Relaxed structures from a DFT study of an N dangling bond (backed by three Ga) near the interface of SiO2 on the polar faces of GaN

They can include metastable forms and reference structures, such as a clean host or a free molecule. Learned potentials proposed many of the starting structures, and made any amorphous part.

A reaction's end (Ga79H7N75O73Si33, net moment 1 μB), relaxed in r2SCAN:
267
Lattice="11.4786 0 0 -0.4415 11.4701 0 0.483 -0.349 25.1699" pbc="T T T"
N 2.32 8.839 0.448
N 8.448 7.215 0.498
N 4.578 11.115 0.611
N 9.38 4.196 0.689
N 6.245 4.881 0.745
N 3.231 5.729 0.719
N 0.124 6.482 0.696
N 5.404 8.009 0.695
N 1.88 0.457 0.839
N 1.006 3.466 0.846
N 7.704 10.363 0.845
N 10.308 1.206 0.901
N 7.191 1.933 0.898
N 4.102 2.72 0.958
N 10.712 9.559 1.054
Ga 10.239 7.714 1.239
Ga 4.077 9.348 1.236
Ga 3.706 0.884 1.349
Ga 8.007 5.441 1.26
Ga 1.886 7.061 1.267
Ga 7.191 8.555 1.327
Ga 1.053 10.09 1.307
Ga 6.741 0.122 1.386
Ga 8.97 2.447 1.433
Ga 2.759 3.994 1.435
Ga 11.122 4.741 1.359
Ga 4.999 6.202 1.38
Ga 0.562 1.7 1.497
Ga 5.87 3.188 1.526
Ga 9.428 10.917 1.488
N 1.894 7.045 3.249
N 10.243 7.762 3.249
N 4.089 9.319 3.23
N 6.741 0.125 3.346
N 3.67 0.894 3.331
N 11.143 4.724 3.315
N 8.052 5.498 3.251
N 4.982 6.257 3.318
N 7.184 8.539 3.28
N 1.028 10.073 3.288
N 0.577 1.678 3.417
N 8.944 2.444 3.385
N 5.86 3.193 3.438
N 2.761 3.978 3.367
N 9.402 10.858 3.422
Ga 3.212 5.769 3.949
Ga 0.117 6.521 3.907
Ga 8.497 7.261 3.938
Ga 5.41 8.05 3.928
Ga 2.345 8.814 3.935
Ga 10.735 9.543 3.929
Ga 1.906 0.379 3.969
Ga 10.281 1.178 4.026
Ga 7.184 1.903 4.009
Ga 4.076 2.68 4.004
Ga 0.994 3.474 3.995
Ga 9.369 4.246 3.961
Ga 6.311 4.997 3.982
Ga 7.624 10.319 3.973
Ga 4.535 11.084 3.964
N 1.889 0.38 5.922
N 7.168 1.914 5.946
N 0.992 3.461 5.927
N 9.366 4.245 5.912
N 6.3 5.001 5.929
N 3.224 5.761 5.895
N 0.123 6.52 5.878
N 8.498 7.275 5.901
N 5.42 8.048 5.899
N 2.346 8.825 5.896
N 10.741 9.556 5.891
N 7.628 10.322 5.928
N 4.539 11.089 5.927
N 10.28 1.164 5.971
N 4.071 2.691 5.954
Ga 8.933 2.452 6.539
Ga 11.143 4.73 6.531
Ga 1.902 7.036 6.506
Ga 10.265 7.791 6.532
Ga 9.41 10.817 6.543
Ga 6.749 0.128 6.572
Ga 3.645 0.891 6.56
Ga 0.589 1.671 6.568
Ga 5.852 3.214 6.557
Ga 2.744 3.992 6.557
Ga 8.049 5.508 6.593
Ga 4.979 6.27 6.574
Ga 7.182 8.546 6.573
Ga 4.107 9.309 6.576
Ga 1.008 10.078 6.572
N 1.926 7.041 8.434
N 6.759 0.134 8.529
N 3.638 0.897 8.511
N 0.602 1.664 8.525
N 8.916 2.45 8.466
N 5.839 3.223 8.504
N 2.713 4.006 8.498
N 11.136 4.71 8.475
N 4.984 6.268 8.537
N 10.258 7.794 8.488
N 7.193 8.553 8.538
N 9.43 10.806 8.494
N 8.028 5.505 8.557
N 4.122 9.311 8.55
N 1.011 10.087 8.552
Ga 10.263 1.168 9.017
Ga 0.155 6.517 8.998
Ga 7.159 1.944 9.134
Ga 4.045 2.724 9.066
Ga 9.368 4.216 9.13
Ga 2.33 8.791 9.145
Ga 4.54 11.127 9.131
Ga 1.902 0.392 9.23
Ga 0.972 3.455 9.188
Ga 6.259 4.979 9.239
Ga 3.209 5.768 9.18
Ga 8.508 7.28 9.199
Ga 5.456 8.023 9.209
Ga 10.742 9.539 9.207
Ga 7.67 10.336 9.17
N 10.227 1.181 10.894
N 3.981 2.757 10.949
N 0.221 6.519 10.862
N 7.12 1.954 11.083
N 9.352 4.203 11.068
N 3.221 5.763 11.103
N 2.368 8.797 11.096
N 7.736 10.364 11.119
N 4.53 11.148 11.115
N 0.896 3.427 11.211
N 8.505 7.267 11.177
N 5.481 8.049 11.23
N 1.923 0.404 11.287
N 6.211 4.952 11.252
N 10.786 9.484 11.25
Ga 4.123 9.337 11.488
Ga 11.102 4.84 11.601
Ga 6.796 0.157 11.703
Ga 3.742 1.046 11.743
Ga 0.428 1.57 11.709
Ga 8.917 2.414 11.668
Ga 5.714 3.117 11.728
Ga 10.346 7.592 11.67
Ga 9.533 10.905 11.681
Ga 2.713 3.997 11.796
Ga 8.012 5.446 11.767
Ga 1.888 6.996 11.787
Ga 7.267 8.615 11.891
Ga 1.09 10.033 11.921
Ga 4.91 6.264 11.956
O 10.628 6.043 13.05
O 10.962 0.332 13.187
O 4.873 2.048 13.208
H 2.725 3.937 13.321
H 1.669 6.933 13.295
O 6.65 -0.154 13.447
O 8.937 1.994 13.433
O 8.178 5.304 13.557
O 7.4 8.94 13.686
O 1.459 9.784 13.67
O 4.801 6.37 13.781
Si 9.601 5.583 14.236
Si 9.825 0.932 14.255
Si 7.075 10.361 14.406
O 8.504 11.121 14.748
Si 4.959 2.438 14.809
O 6.06 3.651 14.855
O 3.172 8.094 14.882
Si 2.391 9.509 14.941
O 3.55 10.66 14.948
O 10.139 4.254 14.957
Si 3.931 6.683 15.107
O 3.515 2.929 15.345
O 2.813 5.501 15.318
O 9.624 6.84 15.257
O 10.582 1.686 15.469
O 5.441 1.215 15.737
O 0.982 3.509 15.672
O 6.103 10.249 15.714
Si 10.894 3.213 15.929
Si 2.489 4.038 15.931
O 7.367 5.862 16.014
Si 4.74 11.096 15.969
Si 6.777 4.333 16.144
O 1.556 9.57 16.312
Si 8.521 6.962 16.42
O 4.784 6.806 16.52
O 8.199 8.541 16.643
O 7.904 3.314 16.687
O 10.518 9.883 16.853
O 5.617 4.459 17.278
O 10.351 3.368 17.465
O 2.602 4.135 17.519
Si 0.508 9.598 17.514
Si 9.035 9.665 17.48
O 4.223 10.828 17.477
O 8.125 10.991 17.666
Si 5.267 5.952 17.834
O 9.12 6.479 17.843
Si 8.818 3.22 18.032
O 0.53 8.172 18.306
O 0.925 10.796 18.543
O 6.6 6.45 18.658
O 8.574 1.837 18.811
Si 2.749 4.886 18.924
O 4.063 5.841 18.901
Si 4.88 -0.158 19.007
Si 8.017 0.332 18.975
Si 8.131 5.987 19.035
O 9.382 9.21 19.004
O 6.426 0.287 19.121
O 8.348 4.379 19.075
O 1.466 5.821 19.234
O 3.998 1.179 19.281
Si 0.99 7.321 19.612
O 2.925 3.677 19.961
O 4.034 10.062 19.982
Si 1.203 -0.12 20.066
O 1.636 1.429 20.259
Si 3.122 2.114 20.285
O 2.255 8.085 20.266
O 8.156 11.1 20.324
O 8.583 6.648 20.425
Si 9.433 10.117 20.356
O 10.707 11.101 20.492
O 11.218 7.155 20.652
Si 2.888 9.414 20.941
O 1.711 10.519 21.073
Si 9.747 7.375 21.282
O 9.461 8.962 21.473
O 3.931 2.189 21.681
O 5.37 0.041 22.298
O 3.309 8.997 22.458
Si 4.819 1.458 22.795
O 9.608 6.738 22.788
O 1.363 7.489 23.399
O 5.712 8.954 23.43
O 4.964 4.511 23.471
O 11.054 4.598 23.512
O 6.01 2.231 23.59
O 9.787 2.236 23.602
O 8.359 4.403 23.622
O 2.36 4.897 23.598
O 1.125 1.131 23.7
O 6.958 6.563 23.658
O 7.739 -0.232 23.824
O 4.244 6.911 23.806
Si 2.379 8.655 23.766
O 8.281 8.652 23.818
Ga 5.561 10.697 23.774
O 9.851 10.696 23.817
O 3.701 0.96 23.934
Ga 0.825 5.823 23.918
Si 8.509 7.069 23.926
H 11.07 8.304 23.933
O 1.639 10.12 23.903
Si 9.791 3.773 24.032
Ga 6.611 3.989 23.965
H 10.736 8.962 24.038
Ga 10.858 0.904 24.098
Si 3.792 5.356 24.091
Si 5.718 7.549 24.095
Si 2.305 0.216 24.243
Si 8.403 10.185 24.244
H 7.641 1.544 25.042
H 1.515 3.069 24.992
H 4.678 2.391 25.112

A reaction's end (Ga79H7N75O73Si33, net moment 1 μB), relaxed in r2SCAN:
267
Lattice="11.4786 0 0 -0.4415 11.4701 0 0.483 -0.349 25.1699" pbc="T T T"
N 8.469 7.199 0.51
N 2.346 8.839 0.469
N 4.606 11.121 0.619
N 9.395 4.186 0.705
N 3.241 5.729 0.729
N 0.138 6.466 0.728
N 5.425 8.008 0.702
N 6.263 4.881 0.751
N 1.904 0.472 0.859
N 10.328 1.203 0.922
N 7.209 1.929 0.907
N 1.023 3.465 0.859
N 7.722 10.359 0.869
N 4.124 2.725 0.975
N 10.733 9.554 1.013
Ga 10.26 7.708 1.237
Ga 4.099 9.352 1.243
Ga 8.025 5.431 1.274
Ga 1.9 7.062 1.28
Ga 7.211 8.548 1.337
Ga 1.074 10.096 1.306
Ga 6.763 0.121 1.406
Ga 3.733 0.888 1.367
Ga 8.986 2.44 1.449
Ga 2.775 3.995 1.448
Ga 11.135 4.731 1.38
Ga 5.013 6.201 1.385
Ga 0.579 1.704 1.516
Ga 5.891 3.19 1.534
Ga 9.455 10.908 1.496
N 10.259 7.771 3.247
N 4.106 9.32 3.239
N 3.688 0.894 3.345
N 11.155 4.722 3.333
N 8.067 5.497 3.263
N 4.996 6.257 3.325
N 1.909 7.046 3.261
N 7.199 8.537 3.29
N 1.04 10.075 3.289
N 6.758 0.125 3.362
N 0.592 1.68 3.435
N 8.958 2.443 3.4
N 5.876 3.193 3.448
N 2.775 3.978 3.38
N 9.42 10.855 3.431
Ga 0.131 6.523 3.912
Ga 8.513 7.262 3.944
Ga 5.424 8.05 3.937
Ga 2.36 8.816 3.94
Ga 10.752 9.546 3.941
Ga 1.921 0.38 3.978
Ga 10.295 1.176 4.038
Ga 7.198 1.904 4.023
Ga 4.092 2.682 4.015
Ga 1.009 3.475 4.011
Ga 9.382 4.243 3.976
Ga 6.325 4.998 3.992
Ga 3.226 5.771 3.96
Ga 7.641 10.318 3.982
Ga 4.551 11.083 3.977
N 1.9 0.38 5.931
N 1.003 3.462 5.941
N 9.376 4.245 5.925
N 6.31 5.002 5.938
N 3.235 5.762 5.905
N 0.132 6.521 5.884
N 8.511 7.275 5.907
N 5.431 8.049 5.907
N 2.357 8.827 5.902
N 10.754 9.556 5.901
N 7.64 10.322 5.937
N 4.551 11.089 5.939
N 10.291 1.164 5.983
N 7.179 1.915 5.958
N 4.082 2.693 5.964
Ga 11.153 4.731 6.542
Ga 1.912 7.037 6.513
Ga 10.276 7.791 6.541
Ga 6.761 0.127 6.581
Ga 3.656 0.892 6.569
Ga 0.6 1.671 6.579
Ga 8.944 2.452 6.551
Ga 5.863 3.216 6.567
Ga 2.756 3.994 6.568
Ga 8.059 5.508 6.603
Ga 4.989 6.27 6.583
Ga 7.194 8.545 6.58
Ga 4.117 9.309 6.584
Ga 1.02 10.078 6.582
Ga 9.421 10.817 6.553
N 1.932 7.043 8.441
N 6.767 0.134 8.538
N 3.645 0.897 8.519
N 0.61 1.665 8.535
N 8.923 2.45 8.478
N 5.846 3.225 8.513
N 2.72 4.007 8.507
N 11.143 4.711 8.485
N 4.991 6.269 8.546
N 10.265 7.795 8.495
N 7.2 8.553 8.544
N 9.437 10.807 8.504
N 8.035 5.505 8.566
N 4.129 9.311 8.557
N 1.019 10.088 8.561
Ga 10.271 1.169 9.027
Ga 0.162 6.518 9.007
Ga 7.165 1.944 9.143
Ga 4.051 2.725 9.074
Ga 9.375 4.216 9.142
Ga 4.547 11.127 9.138
Ga 1.91 0.392 9.239
Ga 0.979 3.457 9.197
Ga 6.265 4.98 9.249
Ga 3.216 5.769 9.188
Ga 8.515 7.281 9.206
Ga 5.462 8.024 9.216
Ga 2.337 8.792 9.154
Ga 10.749 9.539 9.215
Ga 7.677 10.336 9.178
N 10.231 1.182 10.904
N 0.225 6.521 10.871
N 3.984 2.757 10.956
N 7.122 1.954 11.092
N 9.355 4.203 11.081
N 3.224 5.764 11.11
N 2.373 8.797 11.105
N 7.74 10.364 11.126
N 4.533 11.149 11.119
N 0.899 3.429 11.222
N 8.508 7.268 11.181
N 5.484 8.048 11.235
N 1.927 0.405 11.296
N 6.212 4.953 11.261
N 10.789 9.484 11.253
Ga 4.129 9.339 11.495
Ga 11.105 4.844 11.612
Ga 6.799 0.157 11.709
Ga 0.432 1.572 11.716
Ga 8.919 2.412 11.678
Ga 5.715 3.117 11.735
Ga 10.348 7.594 11.677
Ga 9.537 10.904 11.689
Ga 3.746 1.046 11.754
Ga 2.718 3.998 11.803
Ga 8.013 5.448 11.773
Ga 1.892 6.997 11.796
Ga 7.269 8.613 11.894
Ga 1.091 10.033 11.925
Ga 4.91 6.267 11.966
O 10.621 6.056 13.056
O 10.956 0.322 13.196
O 4.861 2.036 13.213
H 2.738 3.937 13.327
H 1.669 6.928 13.302
O 6.642 -0.168 13.449
O 8.921 1.973 13.438
O 8.169 5.316 13.565
O 7.392 8.926 13.69
O 1.435 9.775 13.676
O 4.785 6.385 13.79
Si 9.597 5.58 14.239
Si 9.814 0.916 14.261
Si 7.064 10.347 14.409
Si 4.942 2.431 14.813
O 6.029 3.658 14.843
O 8.494 11.104 14.752
O 10.14 4.231 14.917
O 3.139 8.09 14.901
Si 2.374 9.514 14.943
O 3.543 10.657 14.927
Si 3.907 6.683 15.115
O 2.8 5.49 15.316
O 9.627 6.811 15.289
O 3.501 2.917 15.358
O 10.565 1.671 15.477
O 5.433 1.209 15.739
O 0.971 3.492 15.656
O 6.086 10.236 15.712
Si 10.882 3.204 15.914
Si 2.471 4.03 15.932
O 7.335 5.877 16.013
Si 4.725 11.088 15.961
Si 6.748 4.346 16.129
O 1.55 9.611 16.317
Si 8.5 6.96 16.426
O 4.751 6.805 16.532
O 7.888 3.329 16.646
O 8.187 8.544 16.617
O 10.502 9.897 16.809
O 5.591 4.456 17.27
O 10.33 3.386 17.444
Si 9.02 9.679 17.44
O 2.556 4.137 17.521
Si 0.478 9.601 17.498
O 4.195 10.812 17.462
O 8.093 10.992 17.626
Si 5.229 5.942 17.841
O 9.073 6.493 17.866
Si 8.793 3.226 17.996
O 0.498 8.151 18.247
O 0.869 10.777 18.562
O 6.556 6.439 18.673
O 8.547 1.838 18.758
Si 7.986 0.339 18.929
Si 2.705 4.876 18.932
O 4.024 5.825 18.906
Si 4.854 -0.179 18.995
O 8.304 4.363 19.048
Si 8.084 5.969 19.043
O 9.383 9.234 18.961
O 6.396 0.293 19.09
O 3.948 1.142 19.275
O 1.425 5.818 19.25
Si 0.935 7.328 19.579
O 2.888 3.657 19.958
O 4.045 10.028 19.971
Si 1.178 -0.134 20.087
O 2.184 8.114 20.235
O 1.589 1.427 20.264
Si 3.089 2.092 20.284
Si 9.383 10.11 20.331
O 8.142 11.133 20.279
O 8.538 6.573 20.456
O 10.697 11.033 20.549
O 11.144 7.201 20.603
Si 2.88 9.403 20.929
O 1.766 10.569 21.065
Si 9.682 7.376 21.271
O 9.243 8.934 21.414
O 3.936 2.169 21.66
H 0.166 9.005 22.231
O 5.354 0.028 22.333
O 3.278 8.918 22.432
H 11.225 9.491 22.586
Si 4.83 1.469 22.794
O 9.642 6.769 22.799
O 5.717 8.958 23.438
O 4.96 4.491 23.496
O 11.066 4.593 23.53
O 1.276 7.548 23.537
O 6.051 2.233 23.555
O 9.806 2.217 23.623
O 8.38 4.403 23.634
O 2.36 4.945 23.59
O 1.137 1.131 23.714
O 6.974 6.556 23.66
O 7.806 -0.254 23.81
O 4.266 6.908 23.818
Si 2.385 8.657 23.788
Ga 5.614 10.706 23.786
Ga 0.814 5.839 23.946
Si 8.53 7.047 23.94
O 8.307 8.631 23.859
O 1.748 10.159 23.924
O 9.93 10.634 23.899
O 3.714 1.04 23.958
Si 9.809 3.758 24.048
Ga 6.625 3.989 23.966
Ga 10.877 0.881 24.122
Si 3.798 5.361 24.102
Si 5.738 7.551 24.102
Si 2.343 0.254 24.265
Si 8.452 10.16 24.273
H 1.524 3.068 25.005
H 7.665 1.542 25.05
H 4.681 2.392 25.128

A reaction's end (Ga79H7N75O73Si33, net moment 1 μB), relaxed in r2SCAN:
267
Lattice="11.4786 0 0 -0.4415 11.4701 0 0.483 -0.349 25.1699" pbc="T T T"
N 8.463 7.211 0.511
N 2.322 8.853 0.452
N 4.595 11.126 0.613
N 9.385 4.193 0.701
N 6.254 4.89 0.747
N 3.229 5.74 0.723
N 0.125 6.486 0.724
N 5.415 8.019 0.696
N 10.717 9.572 0.822
N 1.892 0.473 0.851
N 10.318 1.198 0.907
N 7.2 1.937 0.9
N 1.013 3.476 0.851
N 7.721 10.368 0.851
N 4.115 2.732 0.972
Ga 4.081 9.358 1.233
Ga 8.018 5.442 1.271
Ga 1.888 7.071 1.273
Ga 10.259 7.743 1.254
Ga 7.203 8.558 1.329
Ga 1.038 10.096 1.315
Ga 6.759 0.126 1.394
Ga 3.72 0.893 1.361
Ga 8.98 2.441 1.439
Ga 2.766 4.004 1.442
Ga 11.125 4.746 1.37
Ga 5.003 6.21 1.379
Ga 0.567 1.712 1.504
Ga 5.883 3.197 1.529
Ga 9.46 10.897 1.493
N 10.253 7.783 3.244
N 4.095 9.326 3.23
N 3.679 0.898 3.339
N 11.148 4.73 3.325
N 8.061 5.503 3.26
N 4.988 6.263 3.318
N 1.9 7.053 3.255
N 7.192 8.544 3.282
N 1.024 10.078 3.28
N 6.753 0.129 3.352
N 0.584 1.685 3.423
N 8.953 2.445 3.391
N 5.869 3.199 3.442
N 2.767 3.985 3.374
N 9.42 10.853 3.417
Ga 0.121 6.53 3.907
Ga 8.509 7.269 3.939
Ga 5.416 8.057 3.928
Ga 2.349 8.824 3.934
Ga 10.745 9.548 3.948
Ga 1.912 0.383 3.969
Ga 10.289 1.177 4.028
Ga 7.192 1.909 4.015
Ga 4.084 2.687 4.008
Ga 1 3.481 4.002
Ga 9.375 4.247 3.968
Ga 6.317 5.005 3.986
Ga 3.217 5.778 3.953
Ga 7.638 10.323 3.974
Ga 4.545 11.088 3.968
N 1.895 0.384 5.923
N 0.997 3.466 5.933
N 9.371 4.249 5.918
N 6.305 5.006 5.932
N 3.229 5.767 5.899
N 0.127 6.526 5.88
N 8.506 7.281 5.903
N 5.426 8.054 5.9
N 2.351 8.833 5.896
N 10.748 9.561 5.902
N 7.636 10.327 5.929
N 4.546 11.094 5.931
N 10.286 1.167 5.974
N 7.175 1.919 5.95
N 4.077 2.697 5.957
Ga 8.94 2.456 6.543
Ga 11.148 4.736 6.535
Ga 1.907 7.042 6.508
Ga 10.271 7.795 6.539
Ga 9.415 10.822 6.549
Ga 6.756 0.132 6.574
Ga 3.651 0.896 6.561
Ga 0.595 1.676 6.571
Ga 5.858 3.22 6.56
Ga 2.75 3.999 6.561
Ga 8.054 5.513 6.596
Ga 4.984 6.276 6.576
Ga 7.189 8.55 6.573
Ga 4.112 9.314 6.577
Ga 1.016 10.084 6.579
N 1.929 7.047 8.435
N 6.764 0.138 8.531
N 3.643 0.902 8.512
N 0.607 1.669 8.528
N 8.921 2.454 8.47
N 5.844 3.228 8.507
N 2.718 4.011 8.501
N 11.14 4.715 8.479
N 4.989 6.273 8.54
N 10.262 7.798 8.493
N 7.197 8.557 8.539
N 9.434 10.811 8.499
N 8.033 5.509 8.56
N 4.127 9.315 8.551
N 1.016 10.092 8.557
Ga 10.268 1.173 9.021
Ga 0.16 6.522 9.002
Ga 7.163 1.948 9.137
Ga 4.049 2.729 9.068
Ga 9.372 4.22 9.135
Ga 2.335 8.796 9.148
Ga 4.545 11.131 9.131
Ga 1.907 0.397 9.233
Ga 0.976 3.46 9.191
Ga 6.263 4.984 9.243
Ga 3.214 5.773 9.182
Ga 8.512 7.284 9.201
Ga 5.46 8.028 9.211
Ga 10.747 9.543 9.211
Ga 7.674 10.341 9.173
N 10.231 1.186 10.898
N 0.225 6.524 10.867
N 3.984 2.761 10.951
N 7.122 1.957 11.086
N 9.355 4.207 11.075
N 3.224 5.767 11.105
N 2.373 8.8 11.099
N 7.739 10.367 11.121
N 4.533 11.152 11.115
N 0.899 3.432 11.216
N 8.508 7.271 11.178
N 5.484 8.052 11.231
N 1.927 0.408 11.291
N 6.213 4.957 11.256
N 10.789 9.488 11.251
Ga 4.128 9.342 11.489
Ga 11.105 4.846 11.607
Ga 6.798 0.161 11.705
Ga 3.746 1.05 11.747
Ga 0.432 1.575 11.71
Ga 8.919 2.417 11.672
Ga 5.716 3.121 11.729
Ga 10.348 7.597 11.673
Ga 9.536 10.908 11.684
Ga 2.718 4.001 11.798
Ga 8.014 5.451 11.77
Ga 1.892 7 11.791
Ga 7.27 8.618 11.89
Ga 1.092 10.036 11.921
Ga 4.912 6.269 11.961
O 10.625 6.054 13.053
O 10.959 0.328 13.191
O 4.871 2.043 13.21
H 2.735 3.94 13.322
H 1.673 6.933 13.298
O 6.645 -0.161 13.446
O 8.929 1.984 13.434
O 8.174 5.317 13.562
O 7.4 8.934 13.686
O 1.452 9.777 13.671
O 4.797 6.382 13.786
Si 9.6 5.584 14.239
Si 9.819 0.926 14.257
Si 7.071 10.355 14.405
O 8.499 11.115 14.75
Si 4.953 2.433 14.811
O 6.046 3.653 14.853
O 10.139 4.243 14.934
O 3.159 8.091 14.898
Si 2.384 9.51 14.942
O 3.547 10.658 14.941
Si 3.924 6.683 15.113
O 3.509 2.92 15.348
O 2.812 5.494 15.315
O 9.628 6.823 15.28
O 10.574 1.679 15.472
O 5.439 1.209 15.739
O 0.977 3.502 15.659
O 6.096 10.241 15.711
Si 10.89 3.21 15.919
Si 2.483 4.033 15.927
O 7.355 5.865 16.02
Si 4.735 11.089 15.967
Si 6.765 4.335 16.141
O 1.549 9.591 16.311
Si 8.512 6.958 16.43
O 4.773 6.8 16.53
O 8.19 8.539 16.633
O 7.899 3.317 16.669
O 10.505 9.892 16.829
O 5.608 4.454 17.28
O 10.344 3.377 17.453
O 2.582 4.133 17.515
Si 0.488 9.598 17.502
Si 9.024 9.671 17.46
O 4.217 10.813 17.473
O 8.103 10.989 17.648
Si 5.252 5.943 17.843
O 9.097 6.488 17.864
Si 8.81 3.221 18.016
O 0.506 8.158 18.269
O 0.894 10.783 18.55
O 6.58 6.439 18.676
O 8.565 1.835 18.786
Si 2.725 4.877 18.923
O 4.043 5.829 18.905
Si 4.869 -0.175 19.005
Si 8.001 0.336 18.955
Si 8.112 5.975 19.049
O 9.382 9.221 18.982
O 6.411 0.292 19.114
O 8.332 4.368 19.065
O 1.442 5.815 19.233
O 3.968 1.15 19.276
Si 0.962 7.321 19.585
O 2.902 3.662 19.954
O 4.046 10.038 19.984
Si 1.192 -0.132 20.075
O 2.224 8.093 20.23
O 1.614 1.423 20.266
Si 3.107 2.1 20.282
Si 9.408 10.112 20.343
O 8.151 11.117 20.303
O 8.569 6.6 20.455
O 10.705 11.061 20.524
O 11.187 7.177 20.625
Si 2.883 9.396 20.931
O 1.743 10.537 21.063
Si 9.725 7.373 21.285
O 9.343 8.945 21.444
O 3.945 2.185 21.661
O 5.341 0.035 22.334
O 3.271 8.921 22.442
H 11.448 9.277 22.427
Si 4.83 1.48 22.797
O 9.652 6.767 22.811
O 5.725 8.964 23.424
O 4.939 4.488 23.499
O 11.064 4.6 23.534
O 1.197 7.612 23.523
O 6.051 2.243 23.556
O 9.791 2.233 23.615
O 8.372 4.418 23.632
O 2.341 5.004 23.573
O 1.128 1.159 23.716
O 6.972 6.566 23.657
O 7.784 -0.242 23.806
O 4.268 6.917 23.81
O 8.316 8.639 23.846
Si 2.351 8.682 23.779
Ga 5.596 10.707 23.786
O 9.905 10.657 23.829
Ga 0.786 5.878 23.938
Si 8.528 7.053 23.942
O 1.713 10.187 23.888
O 3.705 1.054 23.955
Si 9.8 3.772 24.046
Ga 6.614 4.003 23.965
Ga 10.863 0.894 24.104
Si 3.786 5.378 24.096
Si 5.735 7.56 24.096
Si 8.44 10.174 24.25
Si 2.331 0.275 24.259
H 7.653 1.553 25.043
H 1.511 3.078 24.997
H 11.143 9.341 24.974
H 4.672 2.401 25.126
